Relaxed crystal structures

FeAsP3 (P21), relaxed in r2SCAN+rVV10:
{"group": "P2_1", "cell": {"a": 4.705, "b": 4.693, "c": 6.88, "beta": 99.83}, "sites": [["Fe", "2a", -0.0104, 0, 0.7467], ["P", "2a", 0.1897, 0.2986, 0.9973], ["P", "2a", 0.7939, 0.6821, 0.5016], ["As", "2a", 0.3763, 0.6492, 0.8313], ["P", "2a", 0.633, 0.3223, 0.6561]]}

FeAsP3 (C2/c), relaxed in r2SCAN+rVV10:
{"group": "C2/c", "cell": {"a": 5.092, "b": 10.383, "c": 11.233, "beta": 90.81}, "sites": [["Fe", "4a", 0, 0, 0], ["Fe", "4e", 0, 0.6532, 0.25], ["As", "8f", 0.6885, 0.1464, 0.0547], ["P", "8f", 0.7146, 0.8517, 0.0366], ["P", "8f", 0.1775, 0.0059, 0.1912], ["P", "8f", 0.2129, 0.3087, 0.2281]]}

As4TeSe5 (P21), relaxed in r2SCAN+rVV10:
{"group": "P2_1", "cell": {"a": 12.305, "b": 10.029, "c": 4.365, "beta": 90.52}, "sites": [["As", "2a", 0.0232, 0.196, 0.6364], ["As", "2a", 0.2424, 0.3274, 0.1272], ["Se", "2a", 0.1603, 0.1221, 0.2799], ["Se", "2a", 0.1014, 0.4083, 0.7769], ["Te", "2a", 0.8732, 0.3088, 0.2806], ["As", "2a", 0.5132, 0.3026, 0.1378], ["As", "2a", 0.7332, 0.1734, 0.6259], ["Se", "2a", 0.6494, 0.3782, 0.7788], ["Se", "2a", 0.5925, 0.0915, 0.2768], ["Se", "2a", 0.3726, 0.2053, 0.8109]]}
